Relaxed surfaces of LaNi2Si (R-3m)

Miller indices refer to the conventional cell with roughly a = 4.0 Å, c = 15.1 Å. A slab's termination, or an adsorbate's site, needn't be the most stable one. Unless it was free, the lattice is the bulk crystal's, which may come from another functional.

A (0001) slab with H added as an adsorbate (HLa6Ni12Si6), relaxed in RPBE with the first 12 atoms held:
25
Lattice="0 7.0252 0 -6.084 3.5126 0 0 0 23.7367" pbc="T T F"
Ni -4.056 2.342 6.756
Ni 0 2.342 6.756
Ni -2.028 5.854 6.756
Si 0 0 7.13
Si -2.028 3.513 7.13
Si -4.056 7.025 7.13
Ni -2.028 1.171 7.433
Ni -4.056 4.683 7.433
Ni 0 4.683 7.433
La -4.056 2.342 9.584
La 0 2.342 9.584
La -2.028 5.854 9.584
Ni -6.069 3.521 11.682
Ni -2.028 3.495 11.682
Ni -4.072 7.034 11.682
Si -2.028 1.177 12.127
Si -4.062 4.68 12.127
Si -6.079 8.193 12.128
Ni -2.029 5.855 12.622
Ni -4.056 2.342 12.75
Ni 0 2.342 12.75
La -2.029 3.654 14.543
La -3.934 6.955 14.543
La -0.123 6.955 14.543
H -2.028 5.854 15.702

A (0001) slab with H added as an adsorbate (HLa6Ni12Si6), relaxed in RPBE with the first 12 atoms held:
25
Lattice="0 7.0252 0 -6.084 3.5126 0 0 0 23.7367" pbc="T T F"
Ni -4.056 2.342 6.756
Ni 0 2.342 6.756
Ni -2.028 5.854 6.756
Si 0 0 7.13
Si -2.028 3.513 7.13
Si -4.056 7.025 7.13
Ni -2.028 1.171 7.433
Ni -4.056 4.683 7.433
Ni 0 4.683 7.433
La -4.056 2.342 9.584
La 0 2.342 9.584
La -2.028 5.854 9.584
Ni -6.083 3.526 11.687
Ni -2.04 3.505 11.687
Ni -4.044 7.018 11.684
Si -2.027 1.17 12.135
Si -4.054 4.683 12.135
Si -6.082 8.195 12.083
Ni -2.016 5.847 12.717
Ni -6.083 5.863 12.716
Ni -4.063 9.361 12.716
La -1.929 3.566 14.535
La -4.151 7.08 14.532
La -6.081 10.425 14.535
H -6.08 8.194 15.693

A (0001) slab with OH added as an adsorbate (HLa6Ni12OSi6), relaxed in RPBE with the first 12 atoms held:
26
Lattice="0 7.0252 0 -6.084 3.5126 0 0 0 23.7367" pbc="T T F"
Ni -4.056 2.342 6.756
Ni 0 2.342 6.756
Ni -2.028 5.854 6.756
Si 0 0 7.13
Si -2.028 3.513 7.13
Si -4.056 7.025 7.13
Ni -2.028 1.171 7.433
Ni -4.056 4.683 7.433
Ni 0 4.683 7.433
La -4.056 2.342 9.584
La 0 2.342 9.584
La -2.028 5.854 9.584
Ni -2.028 3.525 11.687
Ni -4.066 7.019 11.69
Ni -6.075 10.531 11.687
Si -2.028 1.171 12.069
Si -4.056 4.683 12.154
Si 0 4.684 12.154
Ni -0.014 2.334 12.724
Ni -2.029 5.87 12.723
Ni -4.042 9.358 12.724
La -0.081 0.047 14.554
La -2.029 3.421 14.554
La -3.977 7.071 14.56
O -2.024 1.172 15.849
H -2.024 1.173 16.823

A (0001) slab with OH added as an adsorbate (HLa6Ni12OSi6), relaxed in RPBE with the first 12 atoms held:
26
Lattice="0 7.0252 0 -6.084 3.5126 0 0 0 23.7367" pbc="T T F"
Ni -4.056 2.342 6.756
Ni 0 2.342 6.756
Ni -2.028 5.854 6.756
Si 0 0 7.13
Si -2.028 3.513 7.13
Si -4.056 7.025 7.13
Ni -2.028 1.171 7.433
Ni -4.056 4.683 7.433
Ni 0 4.683 7.433
La -4.056 2.342 9.584
La 0 2.342 9.584
La -2.028 5.854 9.584
Ni -6.073 3.519 11.687
Ni -2.028 3.499 11.687
Ni -4.068 7.032 11.687
Si -2.028 1.178 12.139
Si -4.063 4.68 12.139
Si -6.078 8.192 12.139
Ni -2.028 5.854 12.622
Ni -4.057 2.342 12.731
Ni 0 2.342 12.731
La -2.028 3.634 14.551
La -3.951 6.964 14.552
La -0.106 6.964 14.551
O -2.029 5.853 15.91
H -2.029 5.853 16.883
